Relaxed structures: Immm Sr2PdO3(101) on P-3m1 ZrSe2(0001)

2 cells of Sr2PdO3(101) on 4 of ZrSe2(0001), with [010] along [11-20]; the film is strained by −0.8% and −4.9% in the plane and +3.0% along its normal. The learned potential PET-MAD placed the film on the substrate, for up to three pairs of terminations. DFT then relaxed up to 6 Å on each side of the interface, with the rest of the substrate held and the rest of the film rigid, and the same atoms of each slab alone.

The interface (42 O, 14 Pd, 32 Se, 28 Sr and 16 Zr atoms), relaxed in r2SCAN+rVV10:
132
Lattice="3.7959 0 0 0 13.1494 0 0 0 60.48" pbc="T T F"
Se 1.899 1.095 6.616
Se 0.001 4.383 6.616
Se 1.899 7.67 6.616
Se 0.001 10.957 6.616
Zr 1.893 3.279 8.178
Zr 3.791 6.566 8.178
Zr 1.893 9.853 8.178
Zr 3.791 13.141 8.178
Se 3.794 2.193 9.736
Se 1.897 5.48 9.736
Se 3.794 8.768 9.736
Se 1.897 12.055 9.736
Se 1.898 1.096 12.754
Se 0 4.383 12.754
Se 1.898 7.671 12.754
Se 0 10.958 12.754
Zr 0 0 14.322
Zr 1.898 3.287 14.322
Zr 0 6.575 14.322
Zr 1.898 9.862 14.322
Se 0 2.192 15.889
Se 1.898 5.479 15.889
Se 0 8.766 15.889
Se 1.898 12.054 15.889
Se 1.898 1.096 18.947
Se 0 4.383 18.947
Se 1.898 7.671 18.947
Se 0 10.958 18.947
Zr 0 0 20.514
Zr 1.898 3.287 20.514
Zr 0 6.575 20.514
Zr 1.898 9.862 20.514
Se 0 2.192 22.082
Se 1.898 5.479 22.082
Se 0 8.766 22.082
Se 1.898 12.054 22.082
Se 1.906 7.659 25.022
Se 0.009 4.291 25.075
Se 0.009 10.988 25.129
Se 1.907 1.013 25.212
Zr 0.009 6.543 26.544
Zr 1.906 9.835 26.626
Zr 1.907 3.266 26.668
Zr 0.009 13.117 26.792
Se 1.907 5.523 28.183
Se 0.008 8.677 28.167
Se 0.01 2.217 28.339
Se 1.908 11.976 28.376
Sr 1.915 3.711 30.787
Sr 0.017 10.355 30.8
O 1.915 1.545 31.6
O 0.018 8.137 31.583
Pd 0.018 6.146 31.793
Pd 1.915 12.718 31.823
O 1.916 5.977 32.077
O 0.017 12.562 32.114
O 0.017 4.086 32.31
O 1.915 10.66 32.327
Sr 0.017 1.715 33.121
Sr 1.915 8.288 33.103
Sr 1.916 4.694 34.161
Sr 0.018 11.265 34.178
O 1.916 2.391 34.942
O 0.018 8.963 34.942
O 0.018 0.329 35.238
O 1.916 6.903 35.227
Pd 1.916 0.433 35.52
Pd 0.018 7.005 35.514
O 0.017 5.011 36
O 1.915 11.587 36.007
Sr 0.019 2.649 36.618
Sr 1.916 9.224 36.618
Sr 1.914 5.62 37.651
Sr 0.017 12.194 37.651
O 1.918 3.293 38.363
O 0.021 9.867 38.363
O 0.017 1.279 38.714
O 1.915 7.854 38.714
Pd 1.915 1.342 38.984
Pd 0.017 7.917 38.984
O 0.016 5.941 39.51
O 1.914 12.515 39.51
Sr 0.019 3.575 40.111
Sr 1.916 10.15 40.111
Sr 1.914 6.546 41.145
Sr 0.017 13.121 41.145
O 1.918 4.219 41.857
O 0.021 10.794 41.857
O 0.017 2.206 42.207
O 1.915 8.78 42.207
Pd 1.915 2.268 42.477
Pd 0.017 8.843 42.477
O 1.914 0.292 43.003
O 0.016 6.867 43.003
Sr 0.019 4.502 43.605
Sr 1.916 11.077 43.605
Sr 0.017 0.898 44.638
Sr 1.914 7.473 44.638
O 1.918 5.145 45.35
O 0.021 11.72 45.35
O 0.017 3.132 45.701
O 1.915 9.707 45.701
Pd 1.915 3.195 45.971
Pd 0.017 9.77 45.971
O 1.914 1.219 46.497
O 0.016 7.793 46.497
Sr 0.019 5.428 47.099
Sr 1.916 12.003 47.099
Sr 0.017 1.824 48.132
Sr 1.914 8.399 48.132
O 1.918 6.072 48.844
O 0.021 12.647 48.844
O 0.018 4.081 49.161
O 1.916 10.656 49.161
Pd 1.916 4.096 49.445
Pd 0.018 10.67 49.445
O 1.916 2.117 49.95
O 0.018 8.692 49.95
Sr 0.021 6.338 50.55
Sr 1.919 12.913 50.55
Sr 0.017 2.786 51.651
Sr 1.915 9.361 51.651
O 0.017 0.412 52.432
O 1.915 6.986 52.432
O 0.017 5.101 52.666
O 1.915 11.676 52.666
Pd 1.916 4.915 52.977
Pd 0.018 11.49 52.977
O 1.916 2.927 53.287
O 0.018 9.502 53.287
Sr 1.916 0.697 53.876
Sr 0.018 7.271 53.876

The strained slab of Immm Sr2PdO3(101) alone (42 O, 14 Pd and 28 Sr atoms), relaxed in r2SCAN+rVV10:
84
Lattice="3.7959 0 0 0 13.1494 0 0 0 36" pbc="T T F"
Sr 1.915 3.773 6.517
Sr 0.018 10.348 6.517
O 1.915 1.55 7.098
O 0.017 8.125 7.098
Pd 0.018 6.126 7.372
Pd 1.916 12.701 7.372
O 1.916 5.963 7.717
O 0.018 12.537 7.717
O 0.018 4.071 7.94
O 1.916 10.646 7.939
Sr 0.018 1.679 8.716
Sr 1.915 8.254 8.716
Sr 1.916 4.704 9.826
Sr 0.018 11.278 9.826
O 1.916 2.388 10.528
O 0.018 8.963 10.528
O 0.018 0.348 10.84
O 1.916 6.923 10.84
Pd 1.916 0.435 11.135
Pd 0.018 7.01 11.135
O 0.018 5.012 11.616
O 1.916 11.586 11.617
Sr 0.019 2.648 12.241
Sr 1.917 9.223 12.241
Sr 1.915 5.619 13.274
Sr 0.017 12.194 13.274
O 1.919 3.292 13.986
O 0.021 9.866 13.986
O 0.017 1.278 14.337
O 1.915 7.853 14.337
Pd 1.915 1.341 14.606
Pd 0.017 7.916 14.606
O 0.016 5.94 15.133
O 1.914 12.514 15.133
Sr 0.019 3.575 15.734
Sr 1.917 10.15 15.734
Sr 1.915 6.545 16.767
Sr 0.017 13.12 16.767
O 1.919 4.218 17.48
O 0.021 10.793 17.48
O 0.017 2.205 17.83
O 1.915 8.78 17.83
Pd 1.915 2.268 18.1
Pd 0.017 8.843 18.1
O 1.914 0.292 18.626
O 0.016 6.866 18.626
Sr 0.019 4.501 19.228
Sr 1.917 11.076 19.228
Sr 0.017 0.897 20.261
Sr 1.915 7.472 20.261
O 1.919 5.145 20.973
O 0.021 11.719 20.973
O 0.017 3.131 21.324
O 1.915 9.706 21.324
Pd 1.915 3.194 21.594
Pd 0.017 9.769 21.594
O 1.914 1.218 22.12
O 0.016 7.793 22.12
Sr 0.019 5.428 22.721
Sr 1.917 12.002 22.721
Sr 0.017 1.824 23.754
Sr 1.915 8.398 23.754
O 1.919 6.071 24.467
O 0.021 12.646 24.467
O 0.018 4.08 24.784
O 1.916 10.655 24.784
Pd 1.916 4.095 25.068
Pd 0.018 10.669 25.068
O 1.916 2.116 25.573
O 0.018 8.691 25.573
Sr 0.021 6.337 26.172
Sr 1.919 12.912 26.172
Sr 0.017 2.786 27.274
Sr 1.915 9.36 27.274
O 0.017 0.411 28.055
O 1.915 6.986 28.055
O 0.017 5.1 28.289
O 1.915 11.675 28.289
Pd 1.916 4.915 28.6
Pd 0.018 11.489 28.6
O 1.917 2.926 28.91
O 0.019 9.501 28.91
Sr 1.916 0.696 29.499
Sr 0.018 7.271 29.499
